Relaxed surfaces of LaPb7 (P4/mmm)

Miller indices refer to the conventional cell with roughly a = 5.0 Å, c = 19.9 Å. A slab's termination, or an adsorbate's site, needn't be the most stable one. Unless it was free, the lattice is the bulk crystal's, which may come from another functional.

A (001) slab (2 La and 14 Pb atoms), relaxed in RPBE with the first 8 atoms held:
16
Lattice="5.0033 0 0 0 5.0033 0 0 0 33.9594" pbc="T T F"
Pb 0 0 6.629
Pb 2.502 2.502 6.663
Pb 2.502 0 9.067
Pb 0 2.502 9.067
Pb 0 0 11.833
Pb 2.502 2.502 11.821
Pb 2.502 0 14.469
Pb 0 2.502 14.469
Pb 2.502 2.502 17.017
La 0 0 17.296
Pb 2.502 0 19.698
Pb 0 2.502 19.698
La 0 0 22.083
Pb 2.502 2.502 22.575
Pb 2.502 0 24.933
Pb 0 2.502 24.933

A (001) slab with H added as an adsorbate (1 H, 4 La and 28 Pb atoms), relaxed in RPBE with the first 16 atoms held:
33
Lattice="5.0033 5.0033 0 -5.0033 5.0033 0 0 0 33.9594" pbc="T T F"
Pb 0 0 6.629
Pb 0 5.003 6.629
Pb -2.502 2.502 6.663
Pb 2.502 2.502 6.663
Pb 0 2.502 9.067
Pb -2.502 5.003 9.067
Pb 2.502 5.003 9.067
Pb 0 7.505 9.067
Pb 0 0 11.833
Pb -2.502 2.502 11.821
Pb 2.502 2.502 11.821
Pb 0 5.003 11.833
Pb 0 2.502 14.469
Pb -2.502 5.003 14.469
Pb 2.502 5.003 14.469
Pb 0 7.505 14.469
Pb 2.5 2.504 16.938
Pb -2.499 2.499 17.041
La -5.002 5.002 17.252
La -0.004 5.008 17.252
Pb -0.021 2.496 19.662
Pb -2.505 4.946 19.678
Pb 2.507 5.025 19.662
Pb 0.058 7.508 19.678
La -0.042 0.042 22.105
La 0.027 4.976 22.089
Pb -2.554 2.554 22.438
Pb -2.496 7.499 22.569
H -0.774 0.774 24.194
Pb -2.433 5.036 24.892
Pb -0.032 7.436 24.892
Pb 0.177 2.488 25.005
Pb 2.515 4.827 25.005

A (001) slab with H added as an adsorbate (1 H, 4 La and 28 Pb atoms), relaxed in RPBE with the first 16 atoms held:
33
Lattice="5.0033 5.0033 0 -5.0033 5.0033 0 0 0 33.9594" pbc="T T F"
Pb 0 0 6.629
Pb 0 5.003 6.629
Pb -2.502 2.502 6.663
Pb 2.502 2.502 6.663
Pb 0 2.502 9.067
Pb -2.502 5.003 9.067
Pb 2.502 5.003 9.067
Pb 0 7.505 9.067
Pb 0 0 11.833
Pb -2.502 2.502 11.821
Pb 2.502 2.502 11.821
Pb 0 5.003 11.833
Pb 0 2.502 14.469
Pb -2.502 5.003 14.469
Pb 2.502 5.003 14.469
Pb 0 7.505 14.469
Pb -2.506 2.506 17.01
Pb 2.496 2.507 16.982
La -0.007 0.007 17.245
La -0.009 5.013 17.256
Pb 0.012 2.506 19.667
Pb -2.518 4.979 19.68
Pb 2.498 4.991 19.667
Pb 0.024 7.522 19.68
La -0.025 0.025 22.091
La 0 5.004 22.084
Pb -2.561 2.561 22.387
Pb 2.499 2.504 22.571
Pb 0.028 2.512 24.929
Pb -2.489 4.921 24.863
Pb 2.491 4.975 24.929
Pb 0.082 7.492 24.863
H 1.509 3.494 26.017

A (001) slab with H added as an adsorbate (1 H, 4 La and 28 Pb atoms), relaxed in RPBE with the first 16 atoms held:
33
Lattice="5.0033 5.0033 0 -5.0033 5.0033 0 0 0 33.9594" pbc="T T F"
Pb 0 2.502 6.546
Pb -2.502 5.003 6.546
Pb 2.502 5.003 6.546
Pb 0 7.505 6.546
Pb -2.502 2.502 8.901
Pb 2.502 2.502 8.901
La 0 0 9.392
La 0 5.003 9.392
Pb 0 2.502 11.78
Pb -2.502 5.003 11.78
Pb 2.502 5.003 11.78
Pb 0 7.505 11.78
La 0 0 14.159
La 0 5.003 14.159
Pb -2.502 2.502 14.45
Pb 2.502 2.502 14.45
Pb -0.011 2.484 16.966
Pb -2.5 5.026 16.997
Pb 2.517 5.013 16.967
Pb -0.02 7.501 16.997
Pb -0.019 0.02 19.627
Pb -2.496 2.501 19.568
Pb 2.497 2.503 19.569
Pb -0.018 5.02 19.61
Pb -2.459 5.05 22.233
Pb -0.045 7.466 22.23
Pb -0.022 2.484 22.454
Pb 2.518 5.025 22.453
Pb -0.039 5.042 24.804
Pb -2.474 7.475 24.767
Pb 2.521 7.479 24.921
Pb 4.972 5.023 24.953
H 3.744 6.243 26.098

A (001) slab with CO added as an adsorbate (1 C, 4 La, 1 O and 28 Pb atoms), relaxed in RPBE with the first 16 atoms held:
34
Lattice="5.0033 5.0033 0 -5.0033 5.0033 0 0 0 33.9594" pbc="T T F"
Pb 0 0 6.629
Pb 0 5.003 6.629
Pb -2.502 2.502 6.663
Pb 2.502 2.502 6.663
Pb 0 2.502 9.067
Pb -2.502 5.003 9.067
Pb 2.502 5.003 9.067
Pb 0 7.505 9.067
Pb 0 0 11.833
Pb -2.502 2.502 11.821
Pb 2.502 2.502 11.821
Pb 0 5.003 11.833
Pb 0 2.502 14.469
Pb -2.502 5.003 14.469
Pb 2.502 5.003 14.469
Pb 0 7.505 14.469
Pb 2.499 2.501 16.991
Pb 2.498 7.504 17.023
La -0.004 5.002 17.252
La 5 5.002 17.252
Pb -0.03 2.499 19.674
Pb -2.507 4.98 19.674
Pb 2.498 5.024 19.674
Pb 0.02 7.504 19.674
La -0.006 5.001 22.067
La 4.997 5.001 22.068
Pb 2.496 2.5 22.544
Pb 2.495 7.503 22.569
Pb 0.061 2.498 24.896
Pb 2.492 4.934 24.896
Pb -2.505 5.069 24.898
Pb -0.075 7.504 24.9
C -4.606 4.688 29.431
O -0.12 0.632 29.798
